Relaxed structures: Al4AsPS3

In Al4AsPS3, every As atom was replaced by N or Sb. Each began in the structure of Al4AsPS3, and the atoms and the lattice relaxed within its symmetry.

Al4SbPS3 (P-6m2), held on the lattice of Al4AsPS3, relaxed in PBE (VASP):
{"group": "P-6m2", "cell": {"a": 7.57, "c": 3.571}, "sites": [["Al", "1c", "1/3", "2/3", 0], ["Al", "3k", 0.3141, 0.157, 0.5], ["P", "1f", "2/3", "1/3", 0.5], ["S", "3k", 0.204, 0.408, 0.5], ["Sb", "1a", 0, 0, 0]]}
